Relaxed crystal structures

Li2HgGeSe4 (I-42m), relaxed in r2SCAN:
{"group": "I-42m", "cell": {"a": 5.831, "c": 11.594}, "sites": [["Li", "4d", 0, 0.5, 0.25], ["Hg", "2a", 0, 0, 0], ["Ge", "2b", 0, 0, 0.5], ["Se", "8i", 0.2254, 0.2254, 0.3736]]}

Li2CdGeSe4 (I-4), relaxed in r2SCAN:
{"group": "I-4", "cell": {"a": 5.952, "c": 11.274}, "sites": [["Li", "2a", 0, 0, 0], ["Li", "2c", 0, 0.5, 0.25], ["Cd", "2b", 0, 0, 0.5], ["Ge", "2d", 0, 0.5, 0.75], ["Se", "8g", 0.223, 0.2582, 0.868]]}

Li2CdGeS4 (I-4), relaxed in r2SCAN:
{"group": "I-4", "cell": {"a": 5.652, "c": 10.766}, "sites": [["Li", "2a", 0, 0, 0], ["Li", "2c", 0, 0.5, 0.25], ["Cd", "2b", 0, 0, 0.5], ["Ge", "2d", 0, 0.5, 0.75], ["S", "8g", 0.2199, 0.2602, 0.8662]]}
